Relaxed surfaces of Sc11Nb3O24 (P1)

Miller indices refer to the conventional cell with roughly a = 7.9 Å, b = 7.9 Å, c = 7.9 Å, alpha = 71.5°, beta = 72.1°, gamma = 72.3°. A slab's termination, or an adsorbate's site, needn't be the most stable one. Unless it was free, the lattice is the bulk crystal's, which may come from another functional.

A (-112) slab (12 Nb, 96 O and 44 Sc atoms), relaxed in r2SCAN+rVV10 with the first 69 atoms held:
152
Lattice="12.1016 0 0 -3.1828 12.2865 0 0 0 25.5091" pbc="T T F"
O 2.413 2.132 10.463
O 8.715 5.236 10.498
O 2.677 5.193 10.575
O 0.137 0.083 10.667
O 6.052 0.11 10.68
O 2.849 9.392 10.802
O 8.882 9.361 10.772
Sc 10.963 1.935 11.024
O 5.334 10.805 11.003
Sc 5.012 1.943 11.102
Sc 4.706 5.216 11.141
O -0.759 10.919 11.063
Sc -1.332 5.232 11.21
Nb 4.697 8.975 11.247
Sc 1.446 10.932 11.202
Sc 7.453 10.866 11.224
Nb -1.364 8.971 11.321
Sc 7.921 0.499 11.422
Sc 1.935 7.066 11.396
Nb 1.838 0.528 11.476
Sc 7.925 7.122 11.48
Sc 1.565 3.832 11.552
Sc 7.609 3.794 11.552
O 4.067 7.168 11.653
O 10.074 7.184 11.694
O 0.521 8.627 11.838
O 6.558 8.672 11.874
O 3.812 0.545 12.034
O 9.955 0.485 11.995
O 6.529 5.628 11.985
O 0.471 5.655 11.996
O 10.107 3.471 12.244
O 0.648 2.021 12.293
O 6.721 2.088 12.298
O 4.096 3.495 12.279
O 1.758 10.738 13.223
O 7.849 10.708 13.211
O 4.332 9.197 13.343
O -1.606 9.343 13.262
O 1.715 0.015 13.378
O 2.057 7.149 13.548
O 4.597 12.258 13.455
O 7.971 7.176 13.56
O 1.883 4.139 13.653
O 7.951 4.17 13.683
O 10.436 5.584 13.883
O 4.343 5.698 13.943
Sc 0.781 9 13.905
Sc 6.932 9.008 13.982
Sc 6.626 12.281 14.022
Sc 3.771 0.011 14.09
Nb 9.799 3.754 14.127
Sc 0.454 5.644 14.105
Sc 6.549 5.711 14.083
Nb 3.739 3.75 14.202
Sc 7.037 1.844 14.276
Sc 9.841 7.564 14.302
Sc 0.926 1.901 14.361
Nb 3.757 7.593 14.357
Sc -2.573 10.859 14.432
Sc 3.485 10.897 14.432
O 9.169 1.947 14.534
O 3.075 1.963 14.574
O 5.623 3.405 14.718
O -0.441 3.451 14.755
O 5.573 0.434 14.876
O 11.631 0.407 14.865
O -0.227 7.551 14.875
O 5.732 7.61 14.914
O 0.68 8.895 7.39
O 6.667 8.96 7.478
O 9.456 7.232 7.62
O 3.669 7.369 7.595
O 7.089 5.302 7.73
O 0.859 5.395 7.706
O 7.103 2.372 7.826
O -2.418 10.492 7.807
O 3.667 10.558 7.833
O 1.011 2.475 7.942
O 3.55 3.687 7.858
O 9.537 3.851 8.024
Sc 5.696 7.212 8.111
Sc -0.08 7.168 8.254
Sc -0.417 10.313 8.304
O 2.286 0.214 8.406
Sc 5.633 3.799 8.363
Sc -0.41 3.993 8.359
Sc 2.494 8.984 8.395
Nb 2.715 2.074 8.531
Sc 2.797 5.772 8.475
Sc 8.433 9.032 8.498
Sc 5.574 10.395 8.47
Nb 8.787 2.075 8.587
Nb 8.739 5.812 8.561
Sc -3.135 12.203 8.562
Sc 2.88 12.257 8.659
O 8.239 0.221 8.814
O 10.704 1.508 8.8
O 4.683 1.616 8.942
O 4.867 5.612 9.133
O 1.369 10.886 9.1
O 7.463 10.921 9.116
O -1.268 5.746 9.218
O 1.623 7.319 9.381
O 7.6 7.264 9.408
O 5.082 8.634 9.443
O -0.946 8.702 9.449
O -0.136 3.624 10.324
O 5.962 3.597 10.312
O 8.649 2.324 10.428
O -0.143 10.536 15.065
O 5.939 10.548 15.096
O 2.527 9.149 15.177
O 8.602 9.209 15.199
O 9.289 4.086 16.039
O 3.524 4.115 16.11
O 0.919 5.478 16.109
O 6.885 5.461 16.177
O 3.621 7.155 16.185
O 9.712 7.136 16.279
O 7.139 1.933 16.439
O 0.973 1.896 16.452
O 3.777 11.261 16.609
O -2.238 11.284 16.666
O 3.366 0.318 16.837
Sc 5.507 0.499 16.923
Sc 11.586 0.501 16.889
Sc 5.603 3.937 16.864
Nb -0.333 10.712 16.923
Nb 5.707 10.738 16.948
O 9.329 0.37 17.019
Sc -0.296 7.012 16.968
Sc 2.847 2.405 17.099
Nb 8.89 2.516 17.075
Sc 0.004 3.873 17.081
Sc 5.798 7.042 17.06
Sc 2.79 8.938 17.193
Sc 8.894 8.891 17.169
Sc 8.805 5.693 17.328
Sc 2.657 5.632 17.376
O 10.764 2.305 17.599
O -1.099 9.06 17.571
O 4.919 9.073 17.572
O 1.411 10.468 17.615
O 7.456 10.454 17.57
O 4.817 2.261 17.672
O -1.196 5.416 17.807
O 1.629 7.437 17.817
O 4.787 5.531 17.884
O 7.679 7.418 17.856
O 1.802 3.88 18.072
O 8.214 3.643 18.304

A (2-11) slab (12 Nb, 96 O and 44 Sc atoms), relaxed in r2SCAN+rVV10 with the first 68 atoms held:
152
Lattice="12.0762 0 0 3.0852 12.4302 0 0 0 25.4885" pbc="T T F"
O 3.976 3.18 10.548
O 10.073 3.212 10.525
O 3.69 10.419 10.552
O 9.746 10.508 10.625
O 3.791 7.424 10.718
O 9.817 7.478 10.745
O 13.287 8.821 10.937
O 7.259 8.851 10.887
Sc 4.807 12.289 11.023
Sc 10.92 12.291 10.988
Sc 2.005 3.191 11.158
Sc 8.009 3.174 11.165
Nb 1.964 7.025 11.242
Nb 7.961 7.086 11.226
Sc 5.139 9.002 11.19
Sc 11.16 9.063 11.155
Sc 7.871 10.865 11.271
Sc 4.743 5.043 11.369
Nb 10.788 4.975 11.357
Sc 13.923 10.828 11.391
Sc 11.12 1.671 11.473
Sc 5.08 1.786 11.501
O 8.827 5.162 11.582
O 2.606 5.188 11.663
O 12.137 6.434 11.75
O 6.162 6.553 11.768
O 6.192 3.612 11.906
O 12.158 3.649 11.868
O 5.89 10.834 11.986
O 11.942 10.871 12.02
O 2.643 1.369 12.194
O 8.696 1.404 12.167
O 15.143 12.396 12.208
O 6.016 0.029 12.332
O 2.212 7.33 13.186
O 8.23 7.274 13.186
O 4.865 8.679 13.156
O 10.92 8.703 13.159
O 10.729 5.091 13.405
O 8.121 10.314 13.378
O 14.101 10.282 13.401
O 4.709 5.18 13.478
O 10.83 2.096 13.571
O 4.78 2.15 13.598
O 2.222 3.523 13.741
O 8.251 3.493 13.79
Sc 5.883 6.963 13.841
Sc 11.846 6.961 13.876
Sc 6.123 3.735 14.008
Sc 12.178 3.674 14.043
Sc 6.057 10.276 14.018
Sc 12.13 10.293 14.011
Nb 9.003 1.697 14.095
Nb 2.924 1.758 14.079
Sc 2.834 5.537 14.124
Sc 8.886 5.5 14.244
Nb 8.836 12.077 14.211
Sc 14.868 12.145 14.223
Sc 9.168 8.773 14.326
Sc 3.129 8.888 14.354
O 6.875 12.264 14.435
O 12.731 12.29 14.516
O 7.1 1.106 14.603
O 1.125 1.225 14.621
O 10.206 10.751 14.721
O 12.929 5.506 14.84
O 4.24 10.714 14.759
O 6.905 5.543 14.873
O 5.941 6.969 7.443
O 2.987 5.346 7.532
O 11.998 6.969 7.455
O 5.756 3.393 7.63
O 11.799 3.523 7.629
O 9.056 5.401 7.601
O 11.556 0.523 7.725
O 3.005 8.653 7.686
O 5.56 0.395 7.796
O 8.956 8.556 7.777
O 2.966 1.602 7.94
O 9.097 1.768 7.958
Sc 6.855 5.18 8.137
Sc 13.002 5.223 8.085
Sc 0.893 2.039 8.269
Sc 6.98 1.998 8.315
O 4.999 11.551 8.293
Sc 9.888 3.827 8.428
Sc 4.116 6.868 8.363
Sc 10.148 7.004 8.382
Sc 7.059 8.363 8.411
Sc 13.039 8.387 8.438
Nb 6.99 12.422 8.425
Nb 9.917 0.12 8.467
Sc 3.865 3.769 8.471
Nb 3.711 10.184 8.594
Sc 9.721 10.265 8.565
O 11.211 11.755 8.581
O 7.554 10.543 8.74
O 13.835 10.591 8.757
O 5.131 8.948 9.062
O 11.237 8.971 9.052
O 1.792 3.691 9.208
O 7.823 3.683 9.215
O 5.012 5.306 9.328
O 7.597 6.654 9.413
O 13.705 6.712 9.363
O 11.07 5.367 9.491
O 0.743 1.487 10.225
O 3.998 0.213 10.301
O 10.066 0.226 10.342
O 6.767 1.484 10.257
O 6.819 8.528 15.013
O 12.857 8.466 15.024
O 10.154 7.124 15.101
O 4.101 7.162 15.146
O 3.345 1.966 15.946
O 9.231 2.054 15.966
O 11.866 3.356 16.004
O 5.877 3.416 16.067
O 3.121 5.034 16.108
O 9.076 5.008 16.192
O 8.721 12.131 16.238
O 14.794 12.191 16.322
O 8.934 9.237 16.584
O 2.878 9.288 16.605
O 12.367 10.498 16.724
Sc 4.207 10.921 16.802
Sc 10.245 10.904 16.805
Sc 9.844 0.339 16.911
Sc 7.087 4.926 16.923
Sc 13.011 4.864 16.914
Nb 7.046 8.649 16.87
Nb 13.051 8.718 16.855
Sc 3.84 0.32 17.042
Sc 0.682 1.709 16.98
Nb 3.88 6.673 17.002
O 6.403 10.461 16.99
Sc 6.807 1.833 17.071
Sc 9.952 6.699 17.086
Sc 3.963 3.421 17.23
Sc 10.038 3.492 17.276
O 5.281 8.007 17.406
O 2.041 6.965 17.537
O 7.852 6.989 17.523
O 7.908 0.143 17.575
O 1.91 0.169 17.581
O 11.518 8.048 17.605
O 1.884 3.32 17.733
O 11.153 5.228 17.758
O 4.95 5.359 17.809
O 10.925 1.726 17.93
O 7.891 3.37 17.874
O 4.933 1.729 17.984

A (11-1) slab (9 Nb, 72 O and 33 Sc atoms), relaxed in r2SCAN+rVV10 with the first 42 atoms held:
114
Lattice="9.2679 0 0 -4.5184 11.8942 0 0 0 27.433" pbc="T T F"
Sc 5.471 6.911 11.455
O 1.448 10.651 11.511
Sc 5.918 0.922 11.719
O -3.424 9.051 11.724
O 7.873 0.475 12.137
Sc 4.366 3.845 12.099
O -1.769 11.068 12.213
O 3.863 5.881 12.436
O 0.513 7.988 12.422
Nb 2.193 6.934 12.46
O 0.985 1.445 12.73
O 6.121 2.787 12.685
Sc 0.027 10.048 12.81
Sc 2.972 1.089 13.087
O 2.862 3.226 13.317
O -1.459 4.799 13.285
O 4.866 0.222 13.403
Sc 0.8 3.494 13.427
Sc -1.044 6.897 13.353
O 4.123 10.158 13.385
O 1.096 5.619 13.476
O 6.065 7.248 13.505
Nb -3.299 9.314 13.685
Sc 8.917 0.398 13.966
O -1.419 9.032 14.047
O 2.82 7.575 14.183
O -0.858 2.417 14.37
Nb 6.816 3.534 14.35
O 5.076 4.494 14.359
O -3.109 11.114 14.597
O 1.044 9.874 14.662
Sc 4.593 6.498 14.785
Sc 2.982 9.509 15.056
O 3.069 1.35 15.22
Sc 5.372 0.034 15.34
Sc 3.416 3.473 15.306
O -0.595 6.831 15.316
O 4.981 8.679 15.271
O 2.945 11.633 15.258
O 1.349 3.775 15.396
O 5.744 2.175 15.609
Sc 1.3 5.94 15.604
O 6.039 5.632 7.528
O 7.613 3.294 7.592
O 4.13 8.706 7.635
Sc -1.174 5.287 7.74
O 7.888 0.445 7.879
O 1.111 4.799 7.958
Sc 5.878 7.623 8.037
O -1.371 7.245 8.285
Sc 4.422 10.597 8.349
O 5.048 2.769 8.39
Nb 6.889 1.887 8.529
Sc 4.921 4.777 8.945
O -3.068 9.525 8.889
O 1.072 8.451 8.974
Sc 2.96 8.054 9.253
O -1.378 11.701 9.376
Sc 3.587 1.827 9.496
O 1.469 2.304 9.523
O 4.715 6.852 9.513
O 2.954 10.097 9.504
O 5.627 0.584 9.613
O -0.67 5.085 9.625
Sc 0.829 10.386 9.618
Nb 1.315 4.295 9.686
O 3.259 4.091 9.995
Sc -0.29 7.313 9.987
O 7.548 2.394 10.23
O -4.14 11.432 10.327
Nb -2.318 10.463 10.389
O -0.769 9.328 10.545
O 1.58 6.157 10.603
O 5.719 4.761 10.787
Sc 0.081 1.538 10.925
Sc -1.628 4.429 11.245
O 4.008 1.856 11.419
O 0.319 3.632 11.43
O -1.741 6.629 11.397
O 3.189 8.257 11.396
Sc 3.536 10.386 11.449
Sc -0.416 8.853 15.94
O 7.489 4.204 16.065
O 3.219 5.558 16.081
O 0.447 1.118 16.295
Nb 2.046 0.067 16.434
O -0.662 10.869 16.514
O 5.626 6.486 16.557
O 1.362 7.932 16.664
Sc -0.014 3.171 16.817
Sc -1.678 6.134 16.9
O 3.305 9.761 17.129
Sc 3.619 11.831 17.129
O 4.042 3.353 17.219
O 6.08 0.262 17.312
O -1.812 8.191 17.292
Sc 5.406 8.598 17.255
O -3.538 10.655 17.325
O 0.236 5.328 17.378
Nb 6.02 2.603 17.615
O 7.806 2.024 17.823
Sc 4.373 5.44 17.844
O 2.777 0.71 18.109
O 6.142 4.375 18.296
Nb 2.145 8.419 18.3
O 3.97 7.572 18.391
Sc 0.119 11.565 18.383
O 1.118 3.126 18.552
Sc 3.072 2.671 18.774
O 5.011 1.777 19.047
O 1.173 9.901 18.951
Sc 1.231 5.093 19.086
O 3.123 4.683 19.299
O 1.407 7.086 19.365

A (111) slab (6 Nb, 48 O and 22 Sc atoms), relaxed in r2SCAN+rVV10 with the first 32 atoms held:
76
Lattice="9.195 0 0 4.5874 8.053 0 0 0 25.8684" pbc="T T F"
O 6.087 3.677 11.048
O 9.059 4.897 11.023
O 8.746 1.775 11.082
Nb 10.039 3.202 11.272
Sc 7.068 5.491 11.335
Sc 6.497 1.713 11.367
Nb 3.318 0.703 11.588
Sc 4.182 4.125 11.752
Sc 10.398 6.435 11.78
Sc 4.673 7.859 11.782
O 11.377 4.564 12.023
O 11.764 7.888 12.043
O 5.189 5.93 12.066
O 4.367 2.109 12.525
O 1.685 0.961 12.634
O 8.57 7.235 12.571
O 9.539 3.269 13.234
O 6.872 2.078 13.426
O 7.31 5.012 13.413
O 4.064 4.377 13.883
O 10.675 6.32 13.893
O 4.431 7.628 13.932
Sc 7.114 0.089 14.199
Sc 11.181 4.359 14.233
Sc 5.475 5.823 14.22
Nb 7.891 3.419 14.455
Sc 4.651 2.503 14.572
Sc 8.731 6.665 14.628
Sc 1.224 0.969 14.701
O 5.155 0.521 15.004
O 2.581 2.483 14.964
O 6.837 7.228 15.02
O 11.291 4.836 7.747
O 5.037 5.819 7.734
O 11.988 7.85 7.741
O 1.488 1.043 8.138
O 4.445 2.288 8.1
O 8.643 7.132 8.069
Sc 5.469 0.527 8.485
Sc 2.535 2.822 8.512
Nb 12.515 6.147 8.484
Sc 6.617 7.114 8.486
Sc 8.745 1.219 8.904
Sc 5.684 3.799 8.948
Sc 9.367 5.35 8.864
O 6.848 1.981 9.216
O 7.218 5.182 9.18
O 9.736 3.279 9.272
O 3.896 4.51 9.721
O 10.83 6.442 9.75
O 4.357 7.456 9.769
O 4.917 0.633 10.485
O 6.91 7.481 10.526
O 2.504 2.351 10.592
O 8.681 1.941 15.494
O 6.245 3.561 15.524
O 8.923 4.779 15.499
O 11.425 4.794 16.346
O 4.923 5.812 16.278
O 11.868 7.797 16.256
O 1.555 0.935 16.889
O 4.433 2.05 16.944
O 8.67 7.184 16.947
Nb 5.61 0.356 16.998
Sc 2.474 2.83 17.052
Sc 6.462 6.955 17.091
Sc 8.811 1.398 17.488
Sc 5.798 3.677 17.516
Sc 9.284 5.109 17.48
Nb 12.574 6.022 17.532
O 6.735 1.749 17.919
O 9.758 3.176 17.928
O 7.214 5.097 17.855
O 10.799 6.659 18.188
O 4.494 7.419 18.244
O 3.926 4.394 18.326

A (-112) slab (12 Nb, 96 O and 44 Sc atoms), relaxed in r2SCAN+rVV10 with the first 64 atoms held:
152
Lattice="12.1016 0 0 -3.1828 12.2865 0 0 0 26.4162" pbc="T T F"
O 7.849 10.708 11.243
O -1.606 9.343 11.294
O 1.758 10.738 11.255
O 1.715 0.015 11.41
O 4.332 9.197 11.376
O 4.597 12.258 11.488
O 2.057 7.149 11.58
O 7.971 7.176 11.592
O 1.883 4.139 11.685
O 7.951 4.17 11.715
O 10.436 5.584 11.915
Sc 0.781 9 11.937
O 4.343 5.698 11.976
Sc 6.932 9.008 12.014
Sc 3.771 0.011 12.123
Sc 0.454 5.644 12.137
Sc 6.549 5.711 12.115
Sc 6.626 12.281 12.054
Nb 3.739 3.75 12.234
Nb 9.799 3.754 12.159
Sc 7.037 1.844 12.308
Sc 9.841 7.564 12.334
Sc 0.926 1.901 12.393
Nb 3.757 7.593 12.389
Sc -2.573 10.859 12.465
Sc 3.485 10.897 12.464
O 9.169 1.947 12.566
O 3.075 1.963 12.606
O 5.623 3.405 12.75
O -0.441 3.451 12.787
O 5.573 0.434 12.909
O 11.631 0.407 12.898
O -0.227 7.551 12.908
O 5.732 7.61 12.947
O 2.568 9.086 13.205
O 8.64 9.153 13.211
O -0.075 10.536 13.156
O 6.016 10.56 13.192
O 0.85 5.486 14.124
O 6.861 5.516 14.135
O 3.497 4.121 14.175
O 9.435 3.976 14.256
O 3.635 7.08 14.291
O 9.699 7.037 14.368
O 7.159 1.927 14.46
O 0.972 1.954 14.473
O -2.231 11.235 14.595
O 3.802 11.204 14.565
O 3.437 0.363 14.796
Sc 5.884 3.779 14.817
O 9.446 0.477 14.856
Sc -0.067 3.787 14.895
Sc -0.373 7.059 14.934
Sc 5.556 0.423 15.017
Sc 11.651 0.49 14.995
Sc 5.69 7.076 15.003
Nb -0.383 10.819 15.04
Nb 5.658 10.815 15.114
Sc 2.841 2.343 15.215
Sc 8.957 8.909 15.189
Nb 8.86 2.372 15.269
Sc 2.529 5.638 15.345
Sc 8.587 5.676 15.345
Sc 2.846 8.966 15.273
O -0.436 7.519 8.191
O 5.749 3.701 8.32
O -0.299 3.739 8.383
O 8.756 2.182 8.549
O 5.949 0.172 8.648
O 2.466 1.973 8.567
O 4.763 7.41 8.643
O 0.073 0.065 8.679
O 8.712 5.385 8.716
O 9.022 9.298 8.715
O 5.525 10.728 8.655
O 2.64 5.45 8.828
O 2.925 9.479 8.914
O -0.668 10.924 8.95
Sc 10.831 2.007 9.08
Sc 4.676 5.206 9.119
Sc 4.997 1.944 9.177
Sc 10.661 5.281 9.183
Sc 1.375 7.065 9.169
Sc 7.569 3.797 9.309
Nb -1.331 8.842 9.301
Nb 4.698 9.109 9.29
Sc 7.582 10.797 9.275
Sc 1.476 11.005 9.299
Sc 7.898 0.563 9.363
Sc 1.452 3.822 9.435
Nb 1.763 0.497 9.453
Sc 7.965 7.104 9.582
O 0.626 8.803 9.997
O 6.654 8.793 9.996
O 9.947 0.393 10.066
O 0.354 5.644 10.104
O 6.422 5.669 10.071
O 9.999 7.22 10.068
O 3.857 0.539 10.186
O 6.707 2.108 10.327
O 0.587 2.054 10.355
O 4.138 3.53 10.383
O 10.191 3.478 10.363
O 4.928 9.016 15.567
O -1.008 8.948 15.733
O 1.465 10.447 15.66
O 7.463 10.467 15.69
O 7.539 7.523 15.753
O 4.923 2.279 15.857
O 10.885 2.379 15.883
O 7.609 3.886 16.106
O 4.734 5.255 16.105
O -1.039 5.416 16.115
O 1.537 7.372 16.065
O 1.637 4.018 16.192
O -0.67 11.094 17.058
O 5.338 11.096 17.125
O 5.986 0.115 17.168
O 11.963 0.169 17.155
O 2.664 1.841 17.202
O 8.799 2.001 17.153
O 5.561 7.265 17.341
O 8.948 9.058 17.354
O 8.771 5.858 17.481
O 2.905 9.215 17.601
Sc 4.904 9.116 17.692
Sc 1.441 10.902 17.733
Sc 7.538 7.521 17.789
Sc 7.445 10.95 17.828
Sc 4.788 1.776 17.908
Sc 10.904 1.788 17.98
Nb 4.775 5.46 18
Nb -1.276 5.567 17.979
Nb -1.382 9.437 18.01
Sc 7.824 0.6 18.126
Sc 1.848 3.549 18.111
Sc 7.934 3.847 18.099
Sc 1.643 7.553 18.063
Sc 1.769 0.393 18.265
O 3.93 3.787 18.449
O 0.591 5.446 18.389
O -1.373 7.396 18.48
O 0.497 9.183 18.545
O 10.097 3.902 18.594
O 3.306 6.511 18.56
O 6.676 9.241 18.629
O 6.735 2.249 18.677
O 6.467 5.232 18.748
O 3.864 0.188 18.808
O 9.808 0.306 18.822
O 0.644 2.142 18.83
O -2.005 10.67 19.173

A (2-11) slab (12 Nb, 96 O and 44 Sc atoms), relaxed in r2SCAN+rVV10 with the first 64 atoms held:
152
Lattice="12.0762 0 0 3.0852 12.4302 0 0 0 26.1886" pbc="T T F"
O 0.795 1.601 11.129
O 6.817 1.577 11.127
O 4.164 0.228 11.157
O 10.182 0.172 11.157
O 10.073 3.212 11.349
O 3.976 3.18 11.372
O 3.69 10.419 11.376
O 9.746 10.508 11.449
O 3.791 7.424 11.542
O 9.817 7.478 11.569
O 7.259 8.851 11.711
O 13.287 8.821 11.761
Sc 4.807 12.289 11.847
Sc 10.92 12.291 11.812
Sc 2.005 3.191 11.982
Sc 8.009 3.174 11.989
Sc 5.139 9.002 12.014
Sc 11.16 9.063 11.979
Nb 1.964 7.025 12.066
Nb 7.961 7.086 12.05
Sc 7.871 10.865 12.095
Sc 4.743 5.043 12.193
Nb 10.788 4.975 12.181
Sc 13.923 10.828 12.215
Sc 11.12 1.671 12.297
Sc 5.08 1.786 12.325
O 8.827 5.162 12.406
O 2.606 5.188 12.487
O 12.137 6.434 12.574
O 6.162 6.553 12.592
O 6.192 3.612 12.73
O 12.158 3.649 12.692
O 5.89 10.834 12.81
O 11.942 10.871 12.844
O 2.643 1.369 13.018
O 8.696 1.404 12.991
O 15.143 12.396 13.032
O 6.016 0.029 13.156
O 2.212 7.33 14.01
O 8.23 7.274 14.01
O 4.865 8.679 13.98
O 10.92 8.703 13.983
O 10.729 5.091 14.229
O 8.121 10.314 14.202
O 14.101 10.282 14.225
O 4.709 5.18 14.302
O 10.83 2.096 14.395
O 4.78 2.15 14.422
O 2.222 3.523 14.564
O 8.251 3.493 14.614
Sc 5.883 6.963 14.665
Sc 11.846 6.961 14.7
Sc 6.123 3.735 14.832
Sc 6.057 10.276 14.842
Sc 12.13 10.293 14.835
Nb 9.003 1.697 14.919
Nb 2.924 1.758 14.903
Sc 12.178 3.674 14.867
Sc 2.834 5.537 14.948
Nb 8.836 12.077 15.034
Sc 14.868 12.145 15.047
Sc 8.886 5.5 15.068
Sc 9.168 8.773 15.15
Sc 3.129 8.888 15.178
O 4.434 10.589 7.575
O 6.013 6.91 8.255
O 12.002 6.961 8.3
O 3.028 5.354 8.39
O 9.09 5.38 8.432
O 5.821 3.37 8.477
O 11.864 3.534 8.492
O 8.992 8.582 8.609
O 5.614 0.331 8.657
O 11.635 0.643 8.74
O 9.105 1.706 8.677
O 2.94 8.463 8.746
O 3.088 1.689 8.776
Sc 13.057 5.225 8.884
Sc 6.906 5.14 8.961
Sc 7.028 1.911 9.128
Sc 1.007 2.055 9.148
Nb 3.811 10.199 9.13
Sc 9.912 3.772 9.211
Sc 4.205 6.898 9.195
Sc 10.158 7.016 9.182
Sc 7.066 8.373 9.185
O 13.728 10.621 9.173
Nb 3.895 0.003 9.315
Nb 9.99 0.053 9.265
Sc 3.92 3.768 9.278
Sc 13.048 8.396 9.273
Sc 9.71 10.342 9.392
O 7.585 10.547 9.614
O 11.155 11.892 9.71
O 5.1 11.838 9.81
O 5.211 8.941 9.858
O 11.24 9.016 9.909
O 1.839 3.734 10.071
O 7.888 3.656 10.05
O 5.072 5.288 10.2
O 7.614 6.644 10.265
O 13.591 6.641 10.286
O 11.044 5.366 10.363
O 7.168 1.019 15.434
O 6.849 12.198 15.38
O 12.789 12.244 15.377
O 1.17 1.137 15.494
O 10.182 10.727 15.559
O 12.896 5.486 15.746
O 6.867 5.573 15.771
O 6.76 8.604 15.933
O 4.196 10.587 15.928
O 10.185 7.114 15.951
O 4.045 7.187 16.042
O 13.124 8.417 16.005
O 3.22 1.898 16.875
O 9.356 1.939 16.877
O 5.898 3.343 16.917
O 3.181 4.969 16.941
O 11.88 3.249 16.955
O 9.037 5.08 17.034
O 8.772 12.142 17.099
O 12.179 10.431 17.229
O 11.684 0.034 17.395
O 8.995 9.059 17.392
Sc 12.763 12.42 17.451
Sc 1.167 1.728 17.55
Sc 10.174 10.769 17.633
Sc 7.043 4.915 17.768
Sc 12.986 4.868 17.755
Nb 3.905 6.578 17.846
Nb 7.013 8.635 17.8
Sc 3.925 0.204 17.946
Sc 6.851 1.747 17.902
Sc 9.95 3.666 17.941
Sc 9.91 6.879 17.918
Nb 13.059 8.722 17.857
Sc 3.986 10.994 17.911
Sc 4.031 3.373 18.077
O 5.179 8.029 18.236
O 2.078 6.976 18.335
O 6.716 10.4 18.29
O 7.93 0.042 18.437
O 2.452 9.747 18.449
O 1.978 0.115 18.501
O 11.129 5.306 18.533
O 7.811 6.978 18.452
O 1.941 3.345 18.604
O 11.473 8.211 18.628
O 7.967 3.351 18.67
O 5.022 5.286 18.669
O 4.984 1.679 18.828
